Relaxed point defects in Sr11InSb9 (Iba2)

Each is one defect in a periodic cell, named by the atoms that it adds and removes. Nearby atoms may have rearranged, and its site needn't be the most stable one. Unless it was free, the lattice is the bulk crystal's, which may come from another functional.

Sr in place of one In atom (In3Sb36Sr45, charge -1), relaxed in r2SCAN+rVV10:
84
Lattice="-12.4231 0 0 0 -13.1304 0 0 0 17.5726" pbc="T T T"
Sr -0.007 -0.008 0.146
Sr -11.501 -9.49 0.35
Sr -0.934 -3.655 0.349
Sr -5.32 -10.223 0.361
Sr -7.116 -2.915 0.361
Sr -8.493 -12.422 0.862
Sr -2.293 -7.272 0.859
Sr -10.152 -5.872 0.867
Sr -3.944 -0.723 0.862
Sb -10.739 -11.492 3.017
Sb -1.704 -1.658 3.014
Sr -2.069 -10.743 3.125
Sr -8.233 -8.883 3.103
Sb -4.627 -8.097 3.059
Sb -7.812 -5.048 3.058
Sr -4.201 -4.268 3.101
Sr -10.364 -2.4 3.122
Sb -5.806 -11.752 3.187
Sb -12.004 -7.934 3.16
Sb -0.435 -5.211 3.163
Sb -6.634 -1.388 3.189
In -6.219 -6.572 4.98
Sr -0.015 -0.01 5.094
Sr -8.482 -12.429 5.379
Sr -2.317 -7.393 5.432
Sr -10.123 -5.759 5.426
Sr -3.956 -0.711 5.367
Sr -11.319 -9.481 5.929
Sr -1.123 -3.663 5.93
Sr -5.123 -10.117 5.968
Sr -7.311 -3.03 5.968
Sb -1.976 -11.077 6.429
Sb -8.048 -8.367 6.436
Sb -4.387 -4.774 6.432
Sb -10.453 -2.05 6.432
Sb -0.006 -6.566 7.518
Sb -6.214 -0.006 7.525
Sb -10.254 -10.814 8.703
Sr -6.214 -6.569 8.736
Sb -2.173 -2.32 8.704
Sb -4.085 -8.867 8.825
Sb -8.343 -4.271 8.828
Sr -12.419 -0.007 8.962
Sr -0.962 -9.468 9.131
Sr -11.465 -3.666 9.127
Sr -7.152 -10.205 9.168
Sr -5.274 -2.935 9.167
Sr -3.939 -12.386 9.646
Sr -10.14 -7.26 9.692
Sr -2.289 -5.878 9.693
Sr -8.486 -0.751 9.653
Sb -1.609 -11.599 11.876
Sr -10.44 -10.826 11.931
Sb -7.827 -8.109 11.907
Sb -4.6 -5.03 11.907
Sr -1.992 -2.302 11.93
Sb -10.82 -1.535 11.88
Sb -6.635 -11.768 11.98
Sr -4.279 -8.83 11.967
Sb -0.418 -7.936 11.972
Sb -12.011 -5.195 11.973
Sr -8.154 -4.303 11.969
Sb -5.782 -1.365 11.977
In -6.214 -6.569 13.842
In -0.005 -0.002 13.81
Sr -3.902 -12.361 14.222
Sr -10.114 -7.327 14.223
Sr -2.318 -5.806 14.229
Sr -8.524 -0.77 14.216
Sr -7.334 -10.16 14.703
Sr -1.108 -9.551 14.696
Sr -11.321 -3.583 14.698
Sr -5.099 -2.975 14.705
Sb -10.609 -11.328 15.248
Sb -1.825 -1.813 15.247
Sb -4.377 -8.405 15.274
Sb -8.054 -4.735 15.271
Sb -0.006 -6.574 16.288
Sb -6.217 -0.004 16.284
Sb -2.212 -10.81 17.463
Sb -8.408 -8.875 17.458
Sr -6.218 -6.573 17.545
Sb -4.026 -4.272 17.454
Sb -10.224 -2.333 17.465

Sr in place of one In atom (In3Sb36Sr45, charge +2, atomic moments summing to 0.4 μB), relaxed in r2SCAN+rVV10:
84
Lattice="-12.4231 0 0 0 -13.1304 0 0 0 17.5726" pbc="T T T"
Sr -0.018 -13.122 -0.001
Sr -7.126 -2.922 0.338
Sr -5.327 -10.211 0.354
Sr -11.513 -9.505 0.383
Sr -0.935 -3.61 0.384
Sr -8.549 -12.406 0.913
Sr -2.28 -7.27 0.851
Sr -10.159 -5.842 0.861
Sr -3.915 -0.725 0.908
Sb -4.649 -8.081 3.004
Sb -7.799 -5.034 3.01
Sb -5.844 -11.788 3.117
Sr -1.985 -10.837 3.13
Sr -8.302 -8.852 3.081
Sb -0.449 -5.193 3.148
Sr -4.176 -4.249 3.084
Sr -10.531 -2.234 3.126
Sb -6.662 -1.397 3.136
Sb -10.9 -11.597 3.237
Sb -12.005 -7.913 3.153
Sb -1.608 -1.446 3.239
In -6.219 -6.549 4.894
Sr -8.498 -12.51 5.346
Sr -2.287 -7.353 5.33
Sr -10.154 -5.699 5.344
Sr -4.047 -0.685 5.315
Sr -5.372 -10.045 5.722
Sr -7.192 -3.085 5.831
Sr -0.059 -13.077 5.913
Sr -11.221 -9.37 5.923
Sr -1.184 -3.689 5.904
Sb -8.063 -8.258 6.436
Sb -4.374 -4.837 6.42
Sb -10.317 -2.28 6.439
Sb -2.279 -10.697 6.579
Sb -12.413 -6.571 7.495
Sb -6.232 -0.018 7.5
Sb -10.328 -11.074 8.561
Sb -3.912 -9.112 8.555
Sb -2.1 -2.117 8.606
Sr -6.159 -6.602 8.686
Sb -8.38 -4.215 8.705
Sr -7.231 -10.3 9.034
Sr -11.541 -3.647 9.137
Sr -5.207 -2.912 9.076
Sr -0.751 -9.481 9.217
Sr -3.972 -12.448 9.674
Sr -10.128 -7.189 9.659
Sr -2.194 -5.884 9.675
Sr -8.457 -0.795 9.66
Sr -12.415 -0.033 9.736
Sb -7.75 -8.11 11.763
Sb -4.613 -5.134 11.756
Sb -6.625 -11.772 11.924
Sr -10.274 -10.771 11.933
Sr -4.197 -8.908 11.908
Sr -8.156 -4.267 11.934
Sr -2.111 -2.406 11.943
Sb -5.793 -1.393 11.939
Sb -1.652 -11.52 11.958
Sb -0.379 -7.927 11.984
Sb -12.005 -5.183 11.964
Sb -10.764 -1.641 11.973
In -6.2 -6.596 13.777
In -12.421 -0.008 13.804
Sr -10.069 -7.364 14.243
Sr -2.335 -5.803 14.242
Sr -3.894 -12.358 14.291
Sr -8.538 -0.8 14.298
Sr -7.302 -10.199 14.707
Sr -1.089 -9.518 14.733
Sr -11.321 -3.639 14.744
Sr -5.114 -2.963 14.705
Sb -10.596 -11.299 15.225
Sb -4.382 -8.419 15.209
Sb -8.028 -4.756 15.21
Sb -1.832 -1.837 15.225
Sb -12.418 -6.571 16.274
Sb -6.224 -0.002 16.327
Sb -8.43 -8.884 17.439
Sb -4.01 -4.25 17.445
Sb -2.217 -10.792 17.486
Sr -6.215 -6.571 17.535
Sb -10.231 -2.315 17.478

Sr in place of one Sb atom (In4Sb35Sr45, charge +1, atomic moments summing to 0.5 μB), loosely relaxed in r2SCAN+rVV10:
84
Lattice="-12.4231 0 0 0 -13.1304 0 0 0 17.5726" pbc="T T T"
Sr -5.345 -10.227 0.314
Sr -0.984 -3.662 0.281
Sr -7.18 -2.92 0.322
Sr -11.616 -9.461 0.49
Sr -0.209 -0.035 0.458
Sr -2.354 -7.234 0.834
Sr -4.023 -0.751 0.799
Sr -10.229 -5.845 0.896
Sr -8.338 -12.509 1.358
Sb -7.851 -5.057 3.033
Sr -8.237 -8.801 3.114
Sb -4.663 -8.12 3.061
Sr -4.255 -4.271 3.134
Sr -10.537 -2.337 3.14
Sb -1.67 -1.555 3.09
Sb -5.676 -11.79 3.208
Sb -10.9 -11.582 3.159
Sr -2.114 -10.821 3.161
Sb -12.038 -7.877 3.217
Sb -0.44 -5.147 3.15
Sb -6.502 -1.428 3.19
In -6.238 -6.569 4.996
In -0.059 -0.002 5.048
Sr -8.61 -12.311 5.542
Sr -2.367 -7.347 5.455
Sr -10.111 -5.778 5.451
Sr -3.875 -0.798 5.487
Sr -5.138 -10.156 5.93
Sr -11.36 -9.516 5.933
Sr -1.133 -3.612 5.924
Sr -7.345 -2.97 5.875
Sb -8.062 -8.401 6.437
Sb -4.409 -4.747 6.425
Sb -10.613 -1.84 6.444
Sb -1.872 -11.292 6.484
Sb -0.016 -6.553 7.49
Sb -6.229 0 7.491
Sb -3.995 -8.862 8.65
Sb -8.425 -4.243 8.622
Sr -0.001 -13.125 8.739
Sb -10.221 -10.786 8.73
Sb -2.195 -2.332 8.694
Sr -6.212 -6.564 8.763
Sr -11.516 -3.629 9.146
Sr -5.303 -2.92 9.08
Sr -7.107 -10.204 9.162
Sr -0.908 -9.476 9.165
Sr -3.88 -12.403 9.58
Sr -10.15 -7.293 9.62
Sr -2.266 -5.826 9.648
Sr -8.519 -0.72 9.615
Sb -7.752 -8.009 11.78
Sb -4.59 -5.005 11.817
Sr -8.227 -4.407 11.813
Sb -6.508 -11.804 11.903
Sb -1.623 -11.598 11.861
Sr -4.128 -8.84 11.867
Sb -0.416 -7.887 11.94
Sr -1.93 -2.177 11.916
Sb -10.834 -1.45 11.888
Sb -5.569 -1.393 11.896
Sr -10.515 -10.886 11.97
Sb -11.954 -5.16 11.96
In -6.15 -6.512 13.745
Sr -8.142 -1.064 13.806
In -0.011 -12.971 14.012
Sr -10.118 -7.274 14.14
Sr -2.241 -5.755 14.138
Sr -3.907 -12.389 14.225
Sr -7.155 -9.967 14.473
Sr -1.1 -9.533 14.641
Sr -11.305 -3.462 14.68
Sr -5.014 -3.045 14.683
Sb -4.341 -8.325 15.232
Sb -8.021 -4.688 15.16
Sb -1.877 -1.823 15.238
Sr -9.824 -11.913 15.866
Sb -6.434 -13.028 16.263
Sb -0.002 -6.565 16.281
Sb -2.214 -10.76 17.444
Sb -8.502 -9.086 17.389
Sb -10.244 -2.084 17.446
Sr -6.323 -6.603 17.509
Sb -4.1 -4.28 17.516

Sr in place of one Sb atom (In4Sb35Sr45, charge +3), relaxed in r2SCAN+rVV10:
84
Lattice="-12.4231 0 0 0 -13.1304 0 0 0 17.5726" pbc="T T T"
Sr -0.052 -13.065 0.016
Sb -2.021 -10.475 0.209
Sr -11.392 -9.331 0.236
Sr -5.242 -10.227 0.32
Sr -7.106 -2.83 0.306
Sr -2.585 -7.17 0.379
Sr -0.805 -3.713 0.512
Sr -9.9 -5.727 0.596
Sr -3.931 -0.839 0.768
Sr -8.536 -12.355 0.88
Sb -5.83 -11.783 3.149
Sb -10.854 -11.093 3.129
Sr -7.905 -8.827 3.144
Sb -12.122 -5.529 3.068
Sb -7.677 -5.049 3.05
Sr -4.277 -4.296 3.12
Sr -10.339 -2.534 3.091
Sb -1.573 -1.532 3.059
Sr -2.515 -11.426 3.188
Sb -4.307 -8.069 3.19
Sb -6.606 -1.397 3.164
Sr -0.786 -8.407 3.484
In -12.31 -13.039 4.871
In -6.115 -6.502 5.026
Sr -8.498 -12.394 5.327
Sr -9.831 -5.69 5.636
Sr -0.976 -3.809 5.648
Sr -3.783 -0.997 5.662
Sr -7.285 -2.895 5.941
Sr -5.109 -10.325 5.969
Sr -11.072 -9.54 6.134
Sr -2.907 -7.433 6.178
Sb -1.725 -11.223 6.357
Sb -7.91 -8.361 6.441
Sb -10.576 -1.79 6.36
Sb -4.36 -4.586 6.501
Sb -0.018 -6.704 7.331
Sb -6.224 0 7.505
Sb -2.196 -2.39 8.578
Sr -0.021 -0.014 8.631
Sb -8.437 -4.246 8.657
Sb -10.236 -10.837 8.822
Sb -4.06 -8.955 8.781
Sr -6.216 -6.547 8.911
Sr -11.528 -3.607 9.074
Sr -7.162 -10.209 9.151
Sr -0.924 -9.549 9.212
Sr -5.329 -2.912 9.21
Sr -3.995 -12.432 9.724
Sr -10.203 -7.276 9.692
Sr -2.202 -5.837 9.716
Sr -8.527 -0.672 9.666
Sb -7.818 -8.082 11.842
Sb -4.624 -5.04 11.827
Sb -1.622 -11.619 11.874
Sb -11.997 -5.162 11.921
Sr -8.263 -4.22 11.889
Sr -1.939 -2.245 11.86
Sb -10.854 -1.521 11.873
Sb -6.696 -11.743 11.977
Sr -10.473 -10.875 11.977
Sr -4.25 -8.865 11.958
Sb -0.438 -7.919 11.967
Sb -5.86 -1.347 11.97
In -6.245 -6.535 13.737
In -0.034 -0.002 13.825
Sr -3.997 -12.45 14.071
Sr -10.146 -7.287 14.109
Sr -2.26 -5.77 14.109
Sr -8.552 -0.76 14.248
Sr -5.096 -3.003 14.641
Sr -7.364 -10.126 14.712
Sr -1.15 -9.567 14.7
Sr -11.353 -3.533 14.699
Sb -4.406 -8.323 15.219
Sb -8.045 -4.696 15.198
Sb -10.628 -11.296 15.264
Sb -1.851 -1.801 15.28
Sb -12.391 -6.52 16.247
Sb -6.213 -13.059 16.291
Sr -6.223 -6.476 17.422
Sb -3.976 -4.166 17.482
Sb -10.21 -2.213 17.453
Sb -8.31 -8.856 17.551

Sr in place of one Sb atom (In4Sb35Sr45, charge -1), relaxed in r2SCAN+rVV10:
84
Lattice="-12.4231 0 0 0 -13.1304 0 0 0 17.5726" pbc="T T T"
Sr -5.353 -10.217 0.323
Sr -0.987 -3.646 0.309
Sr -7.186 -2.922 0.341
Sr -11.596 -9.446 0.438
Sr -0.197 -0.026 0.405
Sr -2.346 -7.23 0.837
Sr -4.019 -0.757 0.811
Sr -10.22 -5.856 0.899
Sr -8.351 -12.52 1.318
Sb -7.852 -5.05 3.039
Sb -10.896 -11.593 3.126
Sr -8.21 -8.799 3.123
Sb -4.635 -8.122 3.075
Sr -10.537 -2.337 3.141
Sb -1.655 -1.524 3.096
Sb -5.678 -11.785 3.217
Sr -2.099 -10.827 3.165
Sb -12.032 -7.903 3.213
Sb -0.421 -5.158 3.171
Sr -4.257 -4.282 3.153
Sb -6.512 -1.422 3.209
In -6.235 -6.576 5.021
In -0.021 -13.113 5.066
Sr -8.591 -12.343 5.5
Sr -2.345 -7.346 5.456
Sr -10.096 -5.806 5.46
Sr -3.867 -0.793 5.494
Sr -5.136 -10.148 5.937
Sr -11.356 -9.552 5.942
Sr -1.108 -3.599 5.923
Sr -7.334 -2.997 5.881
Sb -4.374 -4.729 6.445
Sb -10.586 -1.866 6.445
Sb -1.878 -11.285 6.499
Sb -8.081 -8.456 6.457
Sb -0.006 -6.563 7.502
Sb -6.227 -0.005 7.496
Sb -8.408 -4.265 8.635
Sb -3.993 -8.861 8.66
Sb -2.192 -2.324 8.688
Sb -10.219 -10.792 8.779
Sr -6.21 -6.575 8.765
Sr -12.403 -0.004 8.755
Sr -11.504 -3.634 9.144
Sr -5.299 -2.924 9.098
Sr -7.109 -10.212 9.181
Sr -0.904 -9.493 9.193
Sr -3.869 -12.402 9.576
Sr -10.16 -7.313 9.65
Sr -2.27 -5.824 9.644
Sr -8.519 -0.712 9.62
Sb -7.75 -8.006 11.777
Sb -4.594 -5.005 11.823
Sr -8.251 -4.39 11.838
Sb -10.815 -1.52 11.836
Sb -6.43 -11.78 11.9
Sb -1.602 -11.642 11.854
Sr -4.128 -8.858 11.882
Sb -0.446 -7.875 11.943
Sr -1.934 -2.183 11.911
Sb -5.564 -1.385 11.907
Sb -11.971 -5.152 11.964
Sr -10.529 -10.912 12.064
In -6.159 -6.52 13.757
Sr -8.181 -0.964 13.8
In -0.002 -13.034 14.042
Sr -3.886 -12.39 14.243
Sr -10.147 -7.319 14.167
Sr -2.253 -5.754 14.151
Sr -7.2 -9.987 14.479
Sr -1.047 -9.552 14.645
Sr -11.314 -3.451 14.692
Sr -5.057 -3.043 14.698
Sb -4.338 -8.335 15.237
Sb -8.03 -4.696 15.177
Sb -1.918 -1.888 15.226
Sr -9.881 -11.809 15.883
Sb -6.415 -13.033 16.272
Sb -0.014 -6.516 16.292
Sb -8.466 -9.042 17.431
Sb -2.219 -10.753 17.452
Sr -6.316 -6.59 17.499
Sb -10.245 -2.093 17.46
Sb -4.107 -4.267 17.55

Sr in place of one Sb atom (In4Sb35Sr45, charge +2, atomic moments summing to 0.3 μB), relaxed in r2SCAN+rVV10:
84
Lattice="-12.4231 0 0 0 -13.1304 0 0 0 17.5726" pbc="T T T"
Sr -5.346 -10.264 0.295
Sr -11.623 -9.394 0.312
Sr -7.076 -2.861 0.332
Sr -2.559 -7.415 0.403
Sr -0.823 -3.759 0.524
Sr -9.892 -5.746 0.617
Sr -3.9 -0.816 0.716
Sr -8.583 -12.339 0.847
Sr -2.353 -11.19 2.961
Sb -1.574 -1.473 3.032
Sb -10.902 -11.107 3.131
Sr -7.927 -8.802 3.134
Sb -11.992 -5.302 3.135
Sb -7.649 -5.043 3.065
Sr -4.255 -4.327 3.103
Sr -10.317 -2.41 3.096
Sb -5.785 -11.764 3.156
Sb -4.237 -8.078 3.232
Sb -6.611 -1.358 3.165
Sr -0.639 -8.107 3.731
In -12.346 -13.03 4.898
In -6.115 -6.524 5.036
Sr -8.499 -12.342 5.349
Sr -3.797 -0.882 5.557
Sr -9.801 -5.63 5.669
Sr -0.987 -3.734 5.665
Sr -7.262 -2.883 5.934
Sr -5.096 -10.299 5.966
Sr -11.079 -9.573 6.154
Sr -2.939 -7.458 6.247
Sb -1.754 -11.194 6.32
Sb -7.936 -8.384 6.448
Sb -10.564 -1.753 6.391
Sb -4.37 -4.602 6.5
Sb -0.02 -6.693 7.308
Sb -6.215 -13.125 7.504
Sr -0.034 -13.117 8.64
Sb -2.188 -2.371 8.594
Sb -8.427 -4.228 8.658
Sb -10.23 -10.828 8.833
Sb -4.076 -8.967 8.811
Sr -6.223 -6.551 8.921
Sr -11.523 -3.588 9.086
Sr -7.158 -10.21 9.173
Sr -0.937 -9.565 9.22
Sr -5.311 -2.905 9.206
Sr -3.994 -12.448 9.743
Sr -10.197 -7.26 9.676
Sr -2.203 -5.818 9.704
Sr -8.506 -0.686 9.675
Sb -7.825 -8.068 11.841
Sb -4.621 -5.051 11.825
Sb -1.617 -11.642 11.874
Sb -0.425 -7.889 11.936
Sb -11.986 -5.154 11.919
Sr -8.242 -4.234 11.893
Sr -1.959 -2.24 11.869
Sb -10.847 -1.525 11.868
Sb -6.665 -11.753 11.996
Sr -10.462 -10.899 11.983
Sr -4.277 -8.863 11.969
Sb -5.828 -1.347 11.988
In -6.239 -6.538 13.77
In -0.03 -0.018 13.844
Sr -10.139 -7.312 14.147
Sr -2.277 -5.75 14.155
Sr -3.898 -12.376 14.256
Sr -8.573 -0.777 14.252
Sr -1.11 -9.578 14.6
Sr -7.381 -10.138 14.706
Sr -11.345 -3.558 14.701
Sr -5.094 -2.995 14.663
Sb -4.409 -8.39 15.22
Sb -8.054 -4.69 15.212
Sb -10.621 -11.278 15.277
Sb -1.837 -1.912 15.253
Sb -6.265 -13.103 16.291
Sb -12.407 -6.553 16.265
Sb -2.279 -10.912 17.277
Sr -6.229 -6.516 17.401
Sb -10.18 -2.255 17.438
Sb -8.435 -8.871 17.543
Sb -3.966 -4.235 17.473
Sr -0.032 -0.027 17.528

In in place of one Sr atom (In5Sb36Sr43, charge -1), relaxed in r2SCAN+rVV10:
84
Lattice="-12.4231 0 0 0 -13.1304 0 0 0 17.5726" pbc="T T T"
Sr -12.357 -12.874 0.027
In -11.47 -9.375 0.348
Sr -7.158 -2.898 0.345
Sr -5.429 -10.2 0.39
Sr -0.921 -3.582 0.369
Sr -8.582 -12.377 0.818
Sr -2.196 -7.372 0.845
Sr -10.169 -5.894 0.877
Sr -3.972 -0.702 0.877
Sb -10.847 -11.582 3.121
Sr -1.92 -10.836 3.058
Sr -8.257 -8.842 3.12
Sb -4.604 -8.088 3.061
Sb -7.826 -5.039 3.072
Sr -4.244 -4.302 3.109
Sr -10.46 -2.267 3.121
Sb -1.613 -1.511 3.092
Sb -5.852 -11.762 3.193
Sb -11.964 -7.969 3.154
Sb -0.406 -5.22 3.174
Sb -6.682 -1.367 3.18
In -6.218 -6.575 4.991
In 0 -0.007 5.034
Sr -8.521 -12.381 5.429
Sr -2.303 -7.338 5.403
Sr -10.114 -5.794 5.43
Sr -3.929 -0.741 5.389
Sr -5.096 -10.142 5.901
Sr -11.315 -9.558 5.913
Sr -1.123 -3.586 5.905
Sr -7.329 -2.991 5.904
Sb -1.836 -11.306 6.441
Sb -8.034 -8.39 6.447
Sb -4.393 -4.753 6.436
Sb -10.598 -1.855 6.46
Sb -0.005 -6.577 7.502
Sb -6.203 -0.001 7.51
Sb -10.225 -10.794 8.707
Sb -4.014 -8.905 8.708
Sb -8.41 -4.244 8.689
Sb -2.188 -2.352 8.724
Sr -12.419 -0.009 8.738
Sr -6.206 -6.571 8.79
Sr -7.118 -10.215 9.15
Sr -5.296 -2.919 9.136
Sr -0.911 -9.491 9.156
Sr -11.516 -3.66 9.165
Sr -3.923 -12.426 9.677
Sr -10.155 -7.275 9.68
Sr -2.265 -5.867 9.688
Sr -8.484 -0.707 9.662
Sb -10.824 -1.546 11.823
Sb -1.595 -11.588 11.889
Sr -10.475 -10.84 11.907
Sr -4.189 -8.868 11.944
Sb -7.801 -8.078 11.856
Sb -4.619 -5.034 11.854
Sr -8.19 -4.291 11.906
Sr -1.974 -2.251 11.935
Sb -6.6 -11.758 11.967
Sb -0.437 -7.977 12.021
Sb -12.002 -5.227 11.977
Sb -5.776 -1.363 11.958
In -12.389 -13.12 13.792
In -6.196 -6.565 13.805
Sr -10.104 -7.326 14.232
Sr -2.334 -5.806 14.208
Sr -8.521 -0.766 14.157
Sr -3.853 -12.283 14.332
Sr -7.344 -10.154 14.684
Sr -11.313 -3.553 14.692
Sr -5.087 -2.942 14.707
Sr -0.972 -9.499 14.93
Sb -10.538 -11.319 15.184
Sb -8.037 -4.729 15.223
Sb -1.802 -1.786 15.239
Sb -4.392 -8.414 15.268
Sb -0.003 -6.443 16.269
Sb -6.265 -0.011 16.288
Sb -2.45 -10.935 17.418
Sb -8.502 -8.859 17.47
Sr -6.218 -6.56 17.516
Sb -4.024 -4.231 17.491
Sb -10.264 -2.257 17.483

In in place of one Sb atom (In5Sb35Sr44, charge +2), relaxed in r2SCAN+rVV10:
84
Lattice="-12.4231 0 0 0 -13.1304 0 0 0 17.5726" pbc="T T T"
Sr -0.01 -13.09 0.029
Sr -5.315 -10.235 0.335
Sr -7.065 -2.843 0.32
Sr -0.828 -3.684 0.444
Sr -11.55 -9.359 0.496
Sr -2.563 -7.294 0.545
Sr -9.859 -5.702 0.512
Sr -8.518 -12.371 0.843
Sr -3.909 -0.712 0.86
Sb -10.844 -11.453 3.089
Sr -7.983 -8.871 3.137
Sb -4.548 -8.072 3.129
Sb -11.929 -5.21 3.057
Sb -7.75 -5.002 3.065
Sr -4.366 -4.277 3.127
Sr -10.273 -2.261 3.089
Sb -1.581 -1.55 3.062
Sb -5.785 -11.76 3.164
Sr -2.169 -10.887 3.209
Sb -6.619 -1.361 3.171
In -0.51 -7.616 3.711
In -6.218 -6.543 5.026
In -12.416 -0.005 4.965
Sr -8.545 -12.353 5.423
Sr -3.835 -0.886 5.513
Sr -9.81 -5.639 5.695
Sr -1.018 -3.757 5.699
Sr -11.347 -9.604 5.909
Sr -7.279 -2.903 5.93
Sr -5.185 -10.329 5.973
Sr -2.871 -7.596 6.008
Sb -8.044 -8.423 6.447
Sb -10.584 -1.825 6.422
Sb -1.862 -11.361 6.491
Sb -4.387 -4.695 6.476
Sb -0.05 -6.689 7.272
Sb -6.228 -0.031 7.511
Sb -2.189 -2.434 8.607
Sb -10.262 -10.811 8.704
Sb -8.432 -4.262 8.663
Sr -0.019 -0.046 8.684
Sb -4.071 -8.969 8.752
Sr -6.232 -6.584 8.851
Sr -11.532 -3.63 9.102
Sr -7.173 -10.232 9.18
Sr -0.935 -9.573 9.193
Sr -5.309 -2.936 9.186
Sr -10.204 -7.322 9.632
Sr -3.959 -12.468 9.686
Sr -2.242 -5.856 9.661
Sr -8.522 -0.703 9.664
Sb -7.838 -8.082 11.843
Sb -4.618 -5.068 11.835
Sb -1.611 -11.637 11.873
Sr -10.471 -10.896 11.924
Sr -4.243 -8.875 11.949
Sb -0.443 -7.945 11.944
Sb -12.002 -5.204 11.918
Sr -8.236 -4.272 11.897
Sr -1.948 -2.265 11.873
Sb -10.844 -1.527 11.871
Sb -6.665 -11.777 11.984
Sb -5.821 -1.375 11.973
In -0.003 -13.127 13.842
In -6.232 -6.561 13.763
Sr -3.928 -12.409 14.163
Sr -10.167 -7.345 14.155
Sr -2.275 -5.799 14.158
Sr -8.55 -0.763 14.249
Sr -7.353 -10.136 14.698
Sr -1.112 -9.575 14.7
Sr -11.341 -3.559 14.669
Sr -5.078 -2.996 14.676
Sb -4.402 -8.37 15.237
Sb -8.036 -4.718 15.209
Sb -10.616 -11.242 15.285
Sb -1.824 -1.833 15.26
Sb -6.203 -13.098 16.289
Sb -0.002 -6.573 16.319
Sb -10.177 -2.24 17.405
Sb -8.432 -8.869 17.53
Sr -6.218 -6.532 17.463
Sb -3.969 -4.221 17.506
Sb -2.17 -10.706 17.567

In in place of one Sb atom (In5Sb35Sr44, charge +4), relaxed in r2SCAN+rVV10:
84
Lattice="-12.4231 0 0 0 -13.1304 0 0 0 17.5726" pbc="T T T"
Sb -2.178 -10.768 0.01
Sr -0.893 -3.723 0.118
Sr -5.327 -10.284 0.337
Sr -9.829 -5.718 0.29
Sr -7.106 -2.86 0.29
Sr -11.545 -9.42 0.473
Sr -2.552 -7.26 0.603
Sr -3.892 -0.808 0.792
Sr -8.53 -12.425 0.871
Sb -10.93 -11.532 3.09
Sb -4.595 -8.083 3.108
Sb -8.139 -5.153 3.15
Sb -0.84 -4.945 3.097
Sr -4.305 -4.337 3.124
Sr -10.338 -2.385 3.115
Sb -1.509 -1.96 3.088
Sb -5.739 -11.876 3.171
Sr -2.247 -10.915 3.176
Sr -8.005 -8.906 3.152
Sb -6.636 -1.444 3.172
In -11.089 -6.779 3.344
In -6.262 -6.565 5.035
In -12.401 -0.097 4.985
Sr -8.585 -12.351 5.468
Sr -3.864 -0.95 5.541
Sr -11.331 -9.489 5.829
Sr -2.678 -7.374 5.772
Sr -5.138 -10.3 5.947
Sr -7.294 -2.844 5.991
Sr -9.657 -5.557 6.136
Sr -1.06 -3.723 6.064
Sb -1.842 -11.398 6.407
Sb -8.029 -8.444 6.473
Sb -4.466 -4.669 6.468
Sb -10.59 -1.872 6.469
Sb -12.397 -6.638 7.369
Sb -6.217 -0.014 7.509
Sb -10.231 -10.78 8.625
Sb -4 -8.89 8.63
Sb -2.209 -2.356 8.711
Sr -12.418 -0.016 8.732
Sb -8.392 -4.192 8.78
Sr -6.213 -6.567 8.893
Sr -0.908 -9.549 9.116
Sr -7.125 -10.219 9.157
Sr -5.301 -2.923 9.217
Sr -11.505 -3.582 9.27
Sr -3.947 -12.45 9.678
Sr -10.198 -7.319 9.74
Sr -2.235 -5.874 9.686
Sr -8.482 -0.68 9.691
Sb -1.61 -11.595 11.84
Sb -7.792 -8.11 11.838
Sb -4.607 -5.071 11.846
Sr -10.442 -10.886 11.882
Sr -4.204 -8.889 11.884
Sb -0.466 -7.998 11.947
Sr -8.153 -4.253 11.945
Sr -1.995 -2.256 11.919
Sb -10.837 -1.468 11.868
Sb -6.651 -11.744 11.972
Sb -12.035 -5.253 11.96
Sb -5.817 -1.345 11.983
In -6.196 -6.602 13.749
In -0.01 -13.076 13.792
Sr -3.959 -12.365 14.15
Sr -10.174 -7.372 14.106
Sr -2.302 -5.854 14.148
Sr -8.523 -0.719 14.213
Sr -11.309 -3.514 14.579
Sr -7.355 -10.135 14.702
Sr -1.122 -9.613 14.709
Sr -5.074 -2.985 14.666
Sb -4.39 -8.428 15.222
Sb -8.016 -4.766 15.187
Sb -1.838 -1.758 15.213
Sb -10.607 -11.247 15.262
Sb -6.212 -13.125 16.299
Sb -0.013 -6.645 16.305
Sr -6.193 -6.612 17.409
Sb -10.234 -2.329 17.44
Sr -12.395 -13.107 17.502
Sb -4.055 -4.241 17.487
Sb -8.441 -8.902 17.556
